Relaxed structures from a DFT study of the fcc Rh(111) / 4 atomic planes of fcc Ir(111) / fcc Rh(111) junction

They can include metastable forms and reference structures, such as a clean host or a free molecule. Learned potentials proposed many of the starting structures, and made any amorphous part.

The stack (Ir16Rh40), relaxed in r2SCAN under constraints:
56
Lattice="5.396 0 0 -2.698 4.673 0 0 0 42" pbc="T T F"
Rh 1.347 0.78 6.5
Rh 4.045 0.78 6.5
Rh -0.002 3.116 6.5
Rh 2.696 3.116 6.5
Rh 2.696 0.001 8.69
Rh 5.394 0.001 8.69
Rh 1.347 2.338 8.69
Rh 4.045 2.338 8.69
Rh 0 1.558 10.848
Rh 2.698 1.558 10.848
Rh -1.349 3.894 10.848
Rh 1.349 3.894 10.848
Rh 1.348 0.78 13.056
Rh 4.046 0.78 13.056
Rh -0.001 3.117 13.056
Rh 2.697 3.117 13.056
Rh -0.004 1.56 15.264
Rh 2.694 1.56 15.264
Rh -1.353 3.897 15.264
Rh 1.345 3.897 15.264
Ir -0.002 0.005 17.463
Ir 2.696 0.005 17.463
Ir -1.351 2.341 17.463
Ir 1.347 2.341 17.463
Ir 1.347 0.784 19.687
Ir 4.045 0.784 19.687
Ir -0.002 3.12 19.687
Ir 2.696 3.12 19.687
Ir -0.003 1.564 21.918
Ir 2.695 1.564 21.918
Ir -1.352 3.9 21.918
Ir 1.346 3.9 21.918
Ir -0.002 0.007 24.14
Ir 2.696 0.007 24.14
Ir -1.351 2.343 24.14
Ir 1.347 2.343 24.14
Rh 1.347 0.786 26.347
Rh 4.045 0.786 26.347
Rh -0.002 3.122 26.347
Rh 2.696 3.122 26.347
Rh -0.002 1.564 28.548
Rh 2.696 1.564 28.548
Rh -1.351 3.9 28.548
Rh 1.347 3.9 28.548
Rh 0.002 0.006 30.75
Rh 2.7 0.006 30.75
Rh -1.347 2.342 30.75
Rh 1.351 2.342 30.75
Rh 1.347 0.785 32.914
Rh 4.045 0.785 32.914
Rh -0.002 3.122 32.914
Rh 2.696 3.122 32.914
Rh -0.002 1.564 35.104
Rh 2.696 1.564 35.104
Rh -1.351 3.901 35.104
Rh 1.347 3.901 35.104

The stack (Ir16Rh40), relaxed in r2SCAN under constraints:
56
Lattice="5.396 0 0 -2.698 4.673 0 0 0 42" pbc="T T F"
Rh 1.347 0.777 6.5
Rh 4.045 0.777 6.5
Rh -0.002 3.114 6.5
Rh 2.696 3.114 6.5
Rh 1.347 2.335 8.69
Rh 4.045 2.335 8.69
Rh -0.002 4.671 8.69
Rh 2.696 4.671 8.69
Rh 0.001 1.555 10.847
Rh 2.699 1.555 10.847
Rh -1.348 3.892 10.847
Rh 1.35 3.892 10.847
Rh 1.349 0.778 13.053
Rh 4.047 0.778 13.053
Rh 0 3.114 13.053
Rh 2.698 3.114 13.053
Rh -0.002 1.557 15.259
Rh 2.696 1.557 15.259
Rh -1.351 3.894 15.259
Rh 1.347 3.894 15.259
Ir -0.001 0.001 17.458
Ir 2.697 0.001 17.458
Ir -1.35 2.338 17.458
Ir 1.348 2.338 17.458
Ir 1.349 0.781 19.683
Ir 4.046 0.781 19.683
Ir 0 3.118 19.683
Ir 2.697 3.118 19.683
Ir -0.001 1.56 21.915
Ir 2.696 1.56 21.915
Ir -1.35 3.897 21.915
Ir 1.348 3.897 21.915
Ir -0.001 0.004 24.14
Ir 2.697 0.004 24.14
Ir -1.35 2.34 24.14
Ir 1.348 2.34 24.14
Rh 1.35 0.784 26.339
Rh 4.048 0.784 26.339
Rh 0.001 3.121 26.339
Rh 2.699 3.121 26.339
Rh -0.002 1.564 28.544
Rh 2.696 1.564 28.544
Rh -1.351 3.901 28.544
Rh 1.347 3.901 28.544
Rh 1.346 0.787 30.751
Rh 4.044 0.787 30.751
Rh -0.003 3.123 30.751
Rh 2.695 3.123 30.751
Rh 0 0.007 32.908
Rh 2.698 0.007 32.908
Rh -1.349 2.344 32.908
Rh 1.349 2.344 32.908
Rh 0 1.565 35.098
Rh 2.698 1.565 35.098
Rh -1.349 3.901 35.098
Rh 1.349 3.901 35.098

The stack (Ir16Rh40), relaxed in r2SCAN under constraints:
56
Lattice="5.396 0 0 -2.698 4.673 0 0 0 42" pbc="T T F"
Rh 0 1.558 6.5
Rh 2.698 1.558 6.5
Rh -1.349 3.894 6.5
Rh 1.349 3.894 6.5
Rh 1.349 0.779 8.69
Rh 4.047 0.779 8.69
Rh 0 3.115 8.69
Rh 2.698 3.115 8.69
Rh -1.344 2.336 10.854
Rh 1.354 2.336 10.854
Rh -2.693 4.672 10.854
Rh 0.005 4.672 10.854
Rh 0.001 1.557 13.056
Rh 2.699 1.557 13.056
Rh -1.348 3.894 13.056
Rh 1.35 3.894 13.056
Rh 1.351 0.779 15.257
Rh 4.048 0.779 15.257
Rh 0.002 3.115 15.257
Rh 2.7 3.115 15.257
Ir 0.001 0 17.465
Ir 2.699 0 17.465
Ir -1.348 2.336 17.465
Ir 1.35 2.336 17.465
Ir 0 1.557 19.687
Ir 2.698 1.557 19.687
Ir -1.349 3.894 19.687
Ir 1.349 3.894 19.687
Ir 1.35 0.777 21.918
Ir 4.048 0.777 21.918
Ir 0.001 3.113 21.918
Ir 2.699 3.113 21.918
Ir 1.35 2.334 24.141
Ir 4.048 2.334 24.141
Ir 0.001 4.671 24.141
Ir 2.699 4.671 24.141
Rh -0.001 1.553 26.34
Rh 2.697 1.553 26.34
Rh -1.35 3.89 26.34
Rh 1.348 3.89 26.34
Rh 1.351 0.773 28.548
Rh 4.049 0.773 28.548
Rh 0.002 3.11 28.548
Rh 2.7 3.11 28.548
Rh 0.003 1.55 30.756
Rh 2.701 1.55 30.756
Rh -1.346 3.887 30.756
Rh 1.352 3.887 30.756
Rh 1.349 2.33 32.915
Rh 4.047 2.33 32.915
Rh 0 4.667 32.915
Rh 2.698 4.667 32.915
Rh 1.349 0.772 35.104
Rh 4.047 0.772 35.104
Rh 0 3.109 35.104
Rh 2.698 3.109 35.104

The stack (Ir16Rh40), relaxed in r2SCAN under constraints:
56
Lattice="5.396 0 0 -2.698 4.673 0 0 0 42" pbc="T T F"
Rh 0 1.558 6.5
Rh 2.698 1.558 6.5
Rh -1.349 3.894 6.5
Rh 1.349 3.894 6.5
Rh 1.349 0.779 8.69
Rh 4.047 0.779 8.69
Rh 0 3.115 8.69
Rh 2.698 3.115 8.69
Rh -1.345 2.336 10.854
Rh 1.353 2.336 10.854
Rh -2.694 4.672 10.854
Rh 0.004 4.672 10.854
Rh 0.001 1.557 13.056
Rh 2.699 1.557 13.056
Rh -1.348 3.894 13.056
Rh 1.35 3.894 13.056
Rh 1.351 0.779 15.256
Rh 4.049 0.779 15.256
Rh 0.002 3.116 15.256
Rh 2.7 3.116 15.256
Ir 0.001 0 17.464
Ir 2.699 0 17.464
Ir -1.348 2.336 17.464
Ir 1.35 2.336 17.464
Ir 0.001 1.558 19.685
Ir 2.699 1.558 19.685
Ir -1.348 3.895 19.685
Ir 1.35 3.895 19.685
Ir 1.35 0.777 21.917
Ir 4.048 0.777 21.917
Ir 0.001 3.113 21.917
Ir 2.699 3.113 21.917
Ir -1.348 2.335 24.139
Ir 1.35 2.335 24.139
Ir -2.696 4.671 24.139
Ir 0.001 4.671 24.139
Rh 0.001 1.555 26.346
Rh 2.698 1.555 26.346
Rh -1.348 3.892 26.346
Rh 1.349 3.892 26.346
Rh 1.351 0.777 28.547
Rh 4.049 0.777 28.547
Rh 0.002 3.114 28.547
Rh 2.7 3.114 28.547
Rh 1.347 2.335 30.749
Rh 4.045 2.335 30.749
Rh -0.002 4.672 30.749
Rh 2.696 4.672 30.749
Rh 0.002 1.556 32.913
Rh 2.7 1.556 32.913
Rh -1.347 3.892 32.913
Rh 1.351 3.892 32.913
Rh 1.351 0.777 35.103
Rh 4.049 0.777 35.103
Rh 0.002 3.113 35.103
Rh 2.7 3.113 35.103

The stack (Ir16Rh40), relaxed in r2SCAN under constraints:
56
Lattice="5.396 0 0 -2.698 4.673 0 0 0 42" pbc="T T F"
Rh 1.347 0.78 6.5
Rh 4.045 0.78 6.5
Rh -0.002 3.116 6.5
Rh 2.696 3.116 6.5
Rh 2.696 0.001 8.69
Rh 5.394 0.001 8.69
Rh 1.347 2.338 8.69
Rh 4.045 2.338 8.69
Rh 0.001 1.558 10.848
Rh 2.699 1.558 10.848
Rh -1.348 3.894 10.848
Rh 1.35 3.894 10.848
Rh 1.349 0.781 13.055
Rh 4.047 0.781 13.055
Rh 0 3.117 13.055
Rh 2.698 3.117 13.055
Rh -0.003 1.561 15.262
Rh 2.695 1.561 15.262
Rh -1.352 3.897 15.262
Rh 1.346 3.897 15.262
Ir -0.001 0.006 17.462
Ir 2.697 0.006 17.462
Ir -1.35 2.342 17.462
Ir 1.348 2.342 17.462
Ir 1.348 0.785 19.686
Ir 4.046 0.785 19.686
Ir -0.001 3.121 19.686
Ir 2.697 3.121 19.686
Ir -0.001 1.565 21.919
Ir 2.697 1.565 21.919
Ir -1.35 3.901 21.919
Ir 1.348 3.901 21.919
Ir -0.001 0.009 24.136
Ir 2.697 0.009 24.136
Ir -1.35 2.345 24.136
Ir 1.348 2.345 24.136
Rh 1.349 0.79 26.348
Rh 4.047 0.79 26.348
Rh 0 3.126 26.348
Rh 2.698 3.126 26.348
Rh 0 0.011 28.559
Rh 2.698 0.011 28.559
Rh -1.349 2.348 28.559
Rh 1.349 2.348 28.559
Rh -0.001 1.568 30.751
Rh 2.697 1.568 30.751
Rh -1.35 3.905 30.751
Rh 1.348 3.905 30.751
Rh 1.349 0.79 32.919
Rh 4.047 0.79 32.919
Rh 0 3.126 32.919
Rh 2.698 3.126 32.919
Rh 0 0.011 35.108
Rh 2.698 0.011 35.108
Rh -1.349 2.347 35.108
Rh 1.349 2.347 35.108

The stack (Ir16Rh40), relaxed in r2SCAN under constraints:
56
Lattice="5.396 0 0 -2.698 4.673 0 0 0 42" pbc="T T F"
Rh 0 1.558 6.5
Rh 2.698 1.558 6.5
Rh -1.349 3.894 6.5
Rh 1.349 3.894 6.5
Rh 1.349 0.779 8.69
Rh 4.047 0.779 8.69
Rh 0 3.115 8.69
Rh 2.698 3.115 8.69
Rh -1.345 2.335 10.853
Rh 1.353 2.335 10.853
Rh -2.694 4.672 10.853
Rh 0.004 4.672 10.853
Rh 0.001 1.557 13.053
Rh 2.699 1.557 13.053
Rh -1.348 3.894 13.053
Rh 1.35 3.894 13.053
Rh 1.35 0.779 15.253
Rh 4.048 0.779 15.253
Rh 0.001 3.116 15.253
Rh 2.699 3.116 15.253
Ir -1.349 2.336 17.46
Ir 1.349 2.336 17.46
Ir -2.698 4.672 17.46
Ir 0 4.672 17.46
Ir 0 1.558 19.682
Ir 2.698 1.558 19.682
Ir -1.349 3.894 19.682
Ir 1.349 3.894 19.682
Ir 1.349 0.777 21.917
Ir 4.047 0.777 21.917
Ir 0 3.114 21.917
Ir 2.698 3.114 21.917
Ir 1.349 2.334 24.134
Ir 4.047 2.334 24.134
Ir 0 4.671 24.134
Ir 2.698 4.671 24.134
Rh -0.001 1.553 26.346
Rh 2.697 1.553 26.346
Rh -1.35 3.89 26.346
Rh 1.348 3.89 26.346
Rh 1.347 2.332 28.556
Rh 4.045 2.332 28.556
Rh -0.002 4.668 28.556
Rh 2.696 4.668 28.556
Rh 1.349 0.775 30.747
Rh 4.047 0.775 30.747
Rh 0 3.111 30.747
Rh 2.698 3.111 30.747
Rh -0.001 1.553 32.913
Rh 2.697 1.553 32.913
Rh -1.35 3.89 32.913
Rh 1.348 3.89 32.913
Rh 1.348 2.332 35.103
Rh 4.046 2.332 35.103
Rh -0.001 4.669 35.103
Rh 2.697 4.669 35.103

One of the parted halves (Ir16Rh20), relaxed in r2SCAN with the first 8 atoms held:
36
Lattice="5.396 0 0 -2.698 4.673 0 0 0 42" pbc="T T F"
Rh 0 1.558 6.5
Rh 2.698 1.558 6.5
Rh -1.349 3.894 6.5
Rh 1.349 3.894 6.5
Rh 1.349 0.779 8.69
Rh 4.047 0.779 8.69
Rh 0 3.115 8.69
Rh 2.698 3.115 8.69
Rh -1.346 2.334 10.853
Rh 1.352 2.334 10.853
Rh -2.695 4.671 10.854
Rh 0.003 4.671 10.853
Rh -0.001 1.557 13.053
Rh 2.697 1.557 13.052
Rh -1.349 3.893 13.053
Rh 1.348 3.893 13.053
Rh 1.349 0.779 15.253
Rh 4.047 0.779 15.253
Rh -0.001 3.115 15.253
Rh 2.698 3.115 15.253
Ir 1.346 2.335 17.459
Ir 4.045 2.335 17.459
Ir -0.003 4.672 17.459
Ir 2.695 4.672 17.459
Ir -0.003 1.557 19.686
Ir 2.695 1.557 19.686
Ir -1.352 3.893 19.686
Ir 1.346 3.894 19.686
Ir 1.347 0.777 21.904
Ir 4.045 0.778 21.903
Ir -0.001 3.113 21.904
Ir 2.696 3.114 21.903
Ir 1.348 2.336 24.084
Ir 4.046 2.336 24.084
Ir -0.001 4.672 24.084
Ir 2.697 4.672 24.084

One of the parted halves (Rh20), relaxed in r2SCAN with the first 8 atoms held:
20
Lattice="5.396 0 0 -2.698 4.673 0 0 0 42" pbc="T T F"
Rh 0.002 1.556 32.913
Rh 2.7 1.556 32.913
Rh -1.347 3.892 32.913
Rh 1.351 3.892 32.913
Rh 1.351 0.777 35.103
Rh 4.049 0.777 35.103
Rh 0.002 3.113 35.103
Rh 2.7 3.113 35.103
Rh 0.01 1.555 26.402
Rh 2.708 1.555 26.401
Rh -1.339 3.891 26.402
Rh 1.359 3.891 26.401
Rh 1.355 0.772 28.547
Rh 4.053 0.773 28.547
Rh 0.006 3.108 28.547
Rh 2.704 3.109 28.547
Rh -1.345 2.332 30.733
Rh 1.353 2.331 30.733
Rh -2.693 4.668 30.733
Rh 0.004 4.668 30.733
